Relaxed crystal structures

Sr3Co2O4Cl2 (I4/mmm), relaxed in r2SCAN+U:
{"group": "I4/mmm", "cell": {"a": 4.013, "c": 22.363}, "sites": [["Sr", "2a", 0, 0, 0], ["Sr", "4e", 0, 0, 0.1505], ["Co", "4e", 0, 0, 0.4249], ["O", "8g", 0, 0.5, 0.0768], ["Cl", "4e", 0, 0, 0.2973]]}

Sr3CoO5 (P-43m), relaxed in r2SCAN+U:
{"group": "P-43m", "cell": {"a": 5.308}, "sites": [["Co", "1a", 0, 0, 0], ["O", "4e", 0.1945, 0.1945, 0.1945], ["O", "1b", 0.5, 0.5, 0.5], ["Sr", "3c", 0, 0.5, 0.5]]}

Sr3CoO5 (R3m), relaxed in r2SCAN+U:
{"group": "R3m", "cell": {"a": 7.411, "c": 8.68}, "sites": [["Sr", "9b", 0.1616, 0.8384, 0], ["Co", "3a", 0, 0, 0.6328], ["O", "3a", 0, 0, 0.1842], ["O", "3a", 0, 0, 0.8338], ["O", "9b", 0.1291, 0.8709, 0.5495]]}

Sr2CoO3Cl (I4mm), relaxed in r2SCAN+U:
{"group": "I4mm", "cell": {"a": 3.886, "c": 15.685}, "sites": [["Co", "2a", 0, 0, 0], ["O", "4b", 0, 0.5, 0.0275], ["O", "2a", 0, 0, 0.8864], ["Cl", "2a", 0, 0, 0.2147], ["Sr", "2a", 0, 0, 0.6268], ["Sr", "2a", 0, 0, 0.4051]]}

SrCoO3 (Cmcm), relaxed in r2SCAN+U:
{"group": "Cmcm", "cell": {"a": 5.891, "b": 14.056, "c": 3.83}, "sites": [["Sr", "4c", 0, 0.1839, 0.25], ["Co", "4c", 0, 0.4146, 0.25], ["O", "4c", 0, 0.552, 0.25], ["O", "8g", 0.2381, 0.3381, 0.25]]}

BaCoO3 (Cmc21), relaxed in r2SCAN+U:
{"group": "Cmc2_1", "cell": {"a": 5.646, "b": 12.635, "c": 4.768}, "sites": [["Co", "4a", 0, 0.0787, 0], ["O", "4a", 0, 0.0571, 0.3748], ["O", "8b", 0.2503, 0.1549, 0.9225], ["Ba", "4a", 0, 0.6602, 0.4232]]}

Sr3Co2O5Cl2 (Fmmm), relaxed in r2SCAN+U:
{"group": "Fmmm", "cell": {"a": 5.491, "b": 5.573, "c": 24.042}, "sites": [["Sr", "4a", 0, 0, 0], ["Sr", "8i", 0, 0, 0.1549], ["Co", "8i", 0, 0, 0.4214], ["O", "4b", 0, 0, 0.5], ["O", "16j", 0.25, 0.25, 0.0883], ["Cl", "8i", 0, 0, 0.2965]]}

Sr2CoO3Cl (I4mm), relaxed in HSE06:
{"group": "I4mm", "cell": {"a": 3.882, "c": 15.829}, "sites": [["Co", "2a", 0, 0, 0], ["O", "4b", 0, 0.5, 0.0274], ["O", "2a", 0, 0, 0.8884], ["Cl", "2a", 0, 0, 0.2148], ["Sr", "2a", 0, 0, 0.625], ["Sr", "2a", 0, 0, 0.4053]]}

Sr3CoO4Cl (P4mm), relaxed in r2SCAN+U:
{"group": "P4mm", "cell": {"a": 3.808, "c": 10.815}, "sites": [["Co", "1a", 0, 0, 0], ["O", "2c", 0.5, 0, 0.0426], ["O", "1a", 0, 0, 0.8327], ["Cl", "1a", 0, 0, 0.3222], ["Sr", "1b", 0.5, 0.5, 0.1858], ["Sr", "1b", 0.5, 0.5, 0.853], ["Sr", "1a", 0, 0, 0.6028], ["O", "1b", 0.5, 0.5, 0.6305]]}

Sr3Co2O6 (C2/c), relaxed in r2SCAN+U:
{"group": "C2/c", "cell": {"a": 5.486, "b": 19.957, "c": 5.488, "beta": 93.32}, "sites": [["Sr", "4e", 0, 0.0694, 0.25], ["Sr", "4e", 0, 0.2495, 0.25], ["Sr", "4e", 0, 0.428, 0.25], ["Co", "4e", 0, 0.644, 0.25], ["Co", "4e", 0, 0.8504, 0.25], ["O", "4e", 0, 0.5534, 0.25], ["O", "4e", 0, 0.9466, 0.25], ["O", "8f", 0.2416, 0.3379, 0.5084], ["O", "8f", 0.2427, 0.1686, 0.9914]]}
